Relaxed structures: amorphous Si50La33Ti17 oxide

A learned potential made each cell by melting and quenching, and DFT then relaxed it at 0 K.

A cell of the glass, with its volume free (La12O66Si18Ti6), relaxed in r2SCAN+rVV10:
102
Lattice="11.2725 0 0 0 11.2725 0 0 0 11.2725" pbc="T T T"
O 10.196 6.698 0.04
Si 6.894 4.398 0.076
O 0.078 0.299 0.282
Si 0.126 1.954 0.365
O 4.066 6.139 0.404
O 4.729 9.008 0.372
O 6.987 2.877 0.598
O 0.794 4.908 0.647
O 9.943 2.398 0.891
Ti 3.149 2.481 0.942
O 1.731 9.498 0.941
O 8.314 10.973 0.864
O 7.738 7.589 0.96
Ti 8.755 6.128 1.111
O 1.332 2.306 1.443
O 6.707 5.261 1.47
Ti 0.393 10.555 1.83
La 5.421 7.301 1.906
O 10.607 8.996 1.912
O 4.331 1.519 1.969
O 3.484 3.927 1.988
La 3.764 10.506 2.027
O 9.215 4.618 2.105
Si 8.649 11.213 2.421
Ti 9.201 2.941 2.61
La 5.711 3.222 2.746
O 10.25 0.23 2.788
La 1.281 4.518 2.787
O 9.513 6.839 2.929
O 5.72 9.686 2.869
O 7.946 1.315 2.982
O 3.411 8.174 3.045
Si 10.652 7.933 3.136
O 1.561 11.019 3.099
O 0.886 7.206 3.203
O 8.263 9.975 3.398
O 10.693 3.008 3.634
O 7.787 3.527 3.969
Si 2.307 7.564 3.991
Si 6.856 9.374 3.969
O 2.252 2.818 4.235
O 6.896 7.78 4.208
O 5.455 5.169 4.403
O 2.716 6.048 4.519
La 0.432 1.215 4.631
O 10.575 8.676 4.577
O 4.95 2.174 4.847
La 8.113 5.719 4.754
Si 3.437 2.507 5.287
O 2.06 8.516 5.297
O 6.573 10.372 5.279
La 7.471 1.646 5.435
Ti 4.152 5.395 5.524
O 2.704 1.195 6.011
Si 10.196 8.055 6.043
O 10.088 6.454 6.086
O 9.74 1.161 6.167
O 3.491 3.811 6.326
O 8.796 8.744 6.457
O 8.937 3.671 6.605
O 4.394 10.552 6.699
Si 1.651 8.744 6.839
Si 6.031 10.509 6.833
O 4.568 6.556 6.856
O 7.453 6.201 7.015
Si 3.125 0.115 7.14
O 0.066 8.618 7.076
Si 9.903 2.479 7.155
O 0.256 2.704 7.155
O 1.857 10.349 7.223
O 6.655 0.616 7.355
Ti 7.614 7.908 7.566
O 6.333 9.186 7.665
O 2.436 7.694 7.772
Si 3.816 6.963 8.228
O 3.204 0.998 8.497
La 9.176 5.302 8.487
O 9.392 2.199 8.681
La 1.781 3.642 8.689
La 11.08 0.131 8.965
O 8.542 7.552 9.042
O 3.483 5.585 9.061
O 4.727 7.867 9.202
O 0.191 5.332 9.354
O 9.073 10.776 9.413
O 4.945 10.564 9.573
Si 4.259 0.781 9.803
O 5.465 1.792 9.784
O 2.724 9.343 9.866
La 7.657 1.233 10.119
O 0.576 2.285 10.113
Si 4.323 9.158 10.114
O 0.113 9.341 10.064
O 5.727 4.691 10.25
Si 4.153 5.062 10.533
O 3.319 3.636 10.619
O 8.281 4.974 10.726
O 1.449 7.208 10.799
Si 1.47 8.819 10.755
Si 0.359 6.002 10.851
La 9.125 9.024 10.905
O 3.268 0.802 11.075

A cell of the glass, with its volume free (La12O66Si18Ti6), relaxed in r2SCAN+rVV10:
102
Lattice="11.2281 0 0 0 11.2281 0 0 0 11.2281" pbc="T T T"
O 3.018 8.797 0.026
O 10.869 4.655 0.138
O 5.644 7.982 0.156
Si 1.382 8.619 0.24
O 6.561 4.541 0.361
O 4.305 1.182 0.453
La 11.222 0.871 0.666
Si 8.065 1.416 0.77
Si 7.128 7.717 0.832
Si 4.223 8.219 0.942
Si 3.462 2.436 1.051
O 8.978 0.247 1.41
O 3.857 6.776 1.54
O 7.735 8.992 1.509
Si 10.504 4.51 1.665
Si 7.286 4.901 1.734
O 1.12 8.041 1.722
O 2.09 1.925 1.789
O 7.35 2.292 1.92
O 8.902 4.736 2.004
O 7.038 6.537 1.989
O 4.483 9.447 1.992
O 4.424 3.089 2.225
O 11.007 3.101 2.342
O 11.205 5.659 2.612
O 0.023 10.916 2.838
Si 0.459 7.193 2.896
Ti 5.923 2.429 3.083
O 6.554 4.386 3.108
La 9.017 9.892 3.097
La 4.369 5.479 3.243
O 5.854 0.544 3.262
Ti 1.286 2.739 3.41
O 10.393 7.935 3.467
Ti 5.067 10.076 3.552
O 2.34 4.062 3.66
O 1.763 6.974 3.932
Si 0.849 10.795 4.17
O 6.679 9.447 4.257
O 1.761 0.928 4.369
O 4.178 8.198 4.362
O 1.832 9.536 4.39
La 8.87 5.972 4.541
Si 2.615 8.161 4.747
O 5.583 2.743 4.893
O 4.197 10.903 4.949
O 8.552 0.216 5.039
O 0.355 3.202 5.091
O 6.591 6.947 5.345
O 8.727 8.406 5.491
Si 7.131 8.451 5.468
O 11.032 10.612 5.457
O 4.07 5.142 5.556
O 10.707 6.374 5.821
La 6.35 0.669 5.896
Ti 2.937 0.607 5.972
Si 9.712 0.128 6.138
O 8.283 4.488 6.07
La 1.483 5.311 6.05
O 2.482 7.614 6.263
Ti 4.569 3.608 6.502
Si 0.213 2.545 6.562
O 10.106 1.642 6.655
O 4.139 1.695 6.727
O 6.411 9.187 6.765
O 1.496 1.598 6.855
La 4.794 6.945 6.972
La 10.627 8.302 7.004
O 2.773 10.458 7.097
O 7.443 2.162 7.2
Si 7.584 3.782 7.312
O 5.98 4.323 7.467
O 9.387 10.563 7.495
O 0.256 3.733 7.658
O 3.231 3.979 7.657
O 0.832 6.523 8.147
Si 6.17 9.649 8.335
O 6.126 0.007 8.429
O 9.102 7.163 8.471
O 4.634 9.07 8.517
Si 3.205 9.927 8.569
O 8.427 3.926 8.702
O 6.412 6.615 8.732
O 2.03 8.826 8.77
La 8.988 1.424 9.002
La 2.259 2.236 9.067
O 3.369 6.483 9.059
Si 1.936 7.211 9.134
O 7.32 9.012 9.237
La 10.312 5.18 9.285
Si 7.71 7.408 9.269
O 5.009 2.458 9.405
O 3.49 0.012 9.462
O 0.176 1.551 9.648
La 5.003 4.818 9.98
Ti 5.256 0.92 10.106
O 1.073 7.288 10.524
O 7.024 0.899 10.824
O 8.029 7.068 10.839
O 3.153 3.508 11.099
O 9.189 2.234 11.152
O 0.584 9.958 11.189

A cell of the glass, with its volume free (La12O66Si18Ti6), relaxed in r2SCAN+rVV10:
102
Lattice="11.2335 0 0 0 11.2335 0 0 0 11.2335" pbc="T T T"
Si 7.228 5.293 0.039
O 5.618 5.08 0.243
La 5.338 8.474 0.191
Si 8.547 7.891 0.375
O 3.175 5.767 0.47
Ti 2.295 10.075 0.714
O 7.962 4.077 0.805
La 0.588 7.045 0.784
O 8.798 1.66 0.912
O 7.57 6.655 0.933
O 2.672 0.551 1.318
Ti 4.6 1.236 1.33
O 0.046 4.569 1.294
O 5.627 10.973 1.252
O 3.544 9.145 1.556
O 0.825 9.421 1.563
Si 7.804 2.731 1.691
O 9.104 8.65 1.739
O 6.268 2.264 1.86
La 10.36 10.998 1.955
Si 3.407 5.792 2.127
La 1.82 2.507 2.444
O 4.706 6.73 2.495
O 6.269 8.817 2.525
O 2.089 6.6 2.61
O 3.55 4.32 2.728
O 10.36 6.677 2.817
Ti 6.557 10.552 2.818
O 4.04 1.742 2.97
O 8.235 11.083 2.96
O 11.072 1.555 3.054
O 8.376 2.995 3.175
Si 9.382 7.879 3.202
La 10.371 4.393 3.649
Ti 6.19 7.247 3.68
La 3.04 8.389 3.919
O 8.004 7.584 3.952
O 10.218 9.047 4.04
La 5.273 3.315 4.091
O 6.409 5.441 4.385
O 6.15 11.197 4.519
O 1.181 3.596 4.718
O 3.577 10.455 4.661
La 8.626 1.332 4.951
O 5.211 7.844 4.987
O 9.045 5.351 5.114
Si 4.782 11.122 5.444
Si 7.554 5.005 5.508
Si 10.636 8.973 5.63
O 7.292 3.386 5.715
O 2.795 6.588 5.738
O 0.953 8.382 5.677
O 4.629 1.501 5.766
O 10.146 2.81 5.764
O 10.703 10.572 6.055
Ti 0.649 2.861 6.251
O 4.224 3.921 6.377
O 9.685 8.158 6.574
O 2.245 1.892 6.717
Si 1.823 7.416 6.706
Si 3.772 2.443 6.8
O 5.061 10.436 6.874
O 7.138 5.649 6.964
O 8.041 1.113 7.145
La 4.818 6.418 7.13
O 2.894 8.269 7.592
Si 10.917 10.922 7.664
O 11.123 1.281 7.806
O 0.846 3.964 7.757
O 0.892 6.628 7.769
O 6.305 8.247 7.785
La 8.211 3.574 8.142
O 9.846 5.365 8.165
Si 5.693 9.692 8.159
O 0.97 10.156 8.285
O 4.072 2.008 8.368
Si 0.185 5.304 8.384
La 8.508 7.402 8.385
O 9.503 10.436 8.387
Si 8.207 0.214 8.452
O 6.871 10.634 8.789
Ti 2.547 9.366 9.123
La 1.697 1.526 9.334
O 6.356 3.031 9.288
O 4.545 9.531 9.307
O 8.57 1.328 9.602
Si 4.828 2.832 9.581
O 3.961 4.248 9.562
O 4.63 6.772 9.687
O 7.659 5.506 9.758
O 0.537 5.246 10.021
O 2.62 10.89 10.189
O 10.203 3.167 10.366
O 2.078 8.443 10.548
Si 4.32 5.475 10.559
Si 9.656 1.66 10.749
O 9.809 7.404 10.743
O 7.557 8.781 10.719
O 10.864 0.636 10.942
O 4.375 2.076 10.935
Si 0.255 3.978 11.051
O 1.485 2.953 11.15

A cell of the glass, with its volume free (La12O66Si18Ti6), relaxed in r2SCAN+rVV10:
102
Lattice="11.1956 0 0 0 11.1956 0 0 0 11.1956" pbc="T T T"
O 3.923 5.658 0
O 6.549 5.032 0.275
O 0.433 10.911 0.316
La 8.402 6.706 0.499
O 0.453 3.075 0.696
O 6.4 1.098 0.858
La 7.922 3.054 0.915
Ti 11.013 1.318 1.039
Si 5.266 5.62 1.013
Ti 4.605 0.824 1.13
La 2.594 3.691 1.083
O 2.003 8.181 1.426
O 3.705 10.441 1.382
Si 1.021 6.884 1.49
O 5.372 7.08 1.641
La 8.02 10.484 1.624
O 10.658 7.268 1.775
O 9.466 1.271 1.864
O 4.75 4.451 2.104
O 8.467 5.218 2.278
O 8.259 8.251 2.282
O 1.611 5.703 2.38
O 1.093 1.183 2.582
O 4.035 1.747 2.587
O 10.303 9.909 2.946
O 5.953 9.916 2.963
La 1.863 9.957 2.977
Ti 9.867 8.246 3.228
O 2.231 3.501 3.376
O 7.989 3.023 3.492
Si 7.987 4.608 3.672
O 7.659 0.317 3.841
Si 1.393 2.207 3.839
Si 4.907 4.609 3.764
O 6.433 5.139 3.889
La 5.7 7.743 3.97
Si 4.123 1.763 4.202
O 3.998 5.832 4.22
O 0.478 7.843 4.247
Si 6.288 10.813 4.265
O 3.667 8.951 4.469
O 0.086 2.677 4.592
O 4.706 3.223 4.569
O 5.11 0.631 4.745
O 2.592 1.388 4.748
La 1.713 5.514 4.685
O 8.974 7.787 4.84
La 9.218 1.579 4.978
O 8.802 5.156 4.971
O 1.037 10.125 5.474
O 6.509 9.788 5.552
Si 8.453 6.567 5.738
Si 0.788 8.555 5.693
O 6.867 6.714 5.903
Si 3.563 8.608 6.084
O 2.148 7.724 6.164
O 0.056 5.423 6.539
O 4.7 7.527 6.462
O 8.812 10.754 6.552
O 2.06 3.838 6.666
O 8.246 2.61 6.824
O 4.554 4.725 6.839
O 10.999 8.149 6.909
Si 7.306 10.267 6.925
O 3.485 9.9 7.019
O 11.113 1.884 7.119
La 2.001 0.339 7.26
Ti 5.711 6.067 7.271
O 9.031 6.564 7.251
Si 10.622 6.648 7.39
Ti 0.243 3.602 7.455
Si 3.44 3.732 7.511
O 6.642 0.369 7.618
O 3.786 2.169 7.71
O 7.067 4.88 7.873
Si 8.049 3.607 8.088
O 7.235 9.137 8.135
La 9.312 0.793 8.544
O 9.678 3.865 8.47
O 11.079 6.441 8.923
O 0.276 10.925 8.858
O 3.348 4.41 9.033
O 5.058 6.552 8.99
O 0.895 3.596 9.12
La 5.495 1.418 9.196
O 7.492 2.709 9.367
O 2.548 7.014 9.4
Si 3.734 5.872 9.566
Si 7.005 9.601 9.717
Si 0.978 7.11 9.885
O 2.565 10.208 9.912
O 5.531 10.327 9.967
Si 0.976 10.195 10.123
O 0.496 8.608 10.187
O 8.17 10.646 10.195
Ti 10.619 3.605 10.308
O 9.933 1.936 10.61
O 6.984 8.359 10.745
O 9.391 4.644 11.021
O 3.866 1.89 11.102
La 4.085 8.799 11.053
O 0.949 6.15 11.189
